Relaxed point defects in Cu2AgAsS4 (Pmn21)

Each is one defect in a periodic cell, named by the atoms that it adds and removes. Nearby atoms may have rearranged, and its site needn't be the most stable one. Unless it was free, the lattice is the bulk crystal's, which may come from another functional.

As in place of one Cu atom (Ag8As9Cu15S32, charge +2), loosely relaxed in r2SCAN:
64
Lattice="7.7309 6.4298 -6.2666 7.7309 -6.4298 -6.2666 -7.7309 6.4298 -6.2666" pbc="T T T"
S 7.743 5.419 -16.25
Cu 5.807 4.335 -15.685
Cu 9.673 4.302 -15.663
Ag 3.834 7.414 -15.627
S 7.784 1.338 -13.464
S 1.954 4.499 -13.467
S 5.597 4.214 -13.421
S 9.793 4.225 -13.388
S 2.098 10.664 -13.405
S 4.165 0.828 -13.222
S 11.602 0.974 -13.147
S 3.9 7.431 -13.12
As 1.964 2.18 -12.634
Cu 9.698 2.109 -12.539
Cu 5.926 2.17 -12.508
As 3.889 5.309 -12.534
Ag 7.692 5.358 -12.467
Cu 1.974 8.537 -12.548
Ag 0.041 11.835 -12.477
S 3.858 -1.363 -10.334
S 11.599 -1.356 -10.342
S 9.518 2.197 -10.267
S 3.861 5.01 -10.33
S -1.765 8.649 -10.265
S 1.788 8.624 -10.27
S -1.803 2.201 -10.216
S 1.74 2.233 -10.155
S 5.964 2.228 -10.245
S 7.683 -0.97 -10.018
S 7.739 5.435 -9.962
S -0.029 5.464 -9.992
Cu 9.62 -2.053 -9.462
Cu 5.775 -2.103 -9.394
Ag 3.91 0.983 -9.387
As -0.077 1.105 -9.373
As 7.74 1.172 -9.428
Cu -1.946 4.325 -9.395
Cu 5.806 4.344 -9.363
Cu 9.673 4.314 -9.414
Cu 1.91 4.41 -9.366
Ag 3.826 7.365 -9.38
As 0.006 7.609 -9.421
S 0.043 1.3 -7.165
S 7.752 1.431 -7.215
S 7.613 -5.073 -7.135
S 5.621 -2.194 -7.127
S -2.056 4.111 -7.127
S 2.077 4.246 -7.111
S 5.659 4.232 -7.101
S 3.88 0.978 -6.879
As 3.836 -1.165 -6.295
Cu 1.977 2.12 -6.284
Cu 5.799 2.09 -6.269
As -3.804 5.149 -6.291
As 3.874 5.264 -6.29
Cu 5.702 -4.282 -6.206
Ag 7.538 -0.853 -6.192
Cu -1.879 2.031 -6.219
Ag -0.044 5.422 -6.248
S 3.861 -1.361 -4.076
S -1.791 2.194 -3.958
S 1.798 2.22 -3.993
Ag 3.88 1.008 -3.163
As 0.01 1.158 -3.229
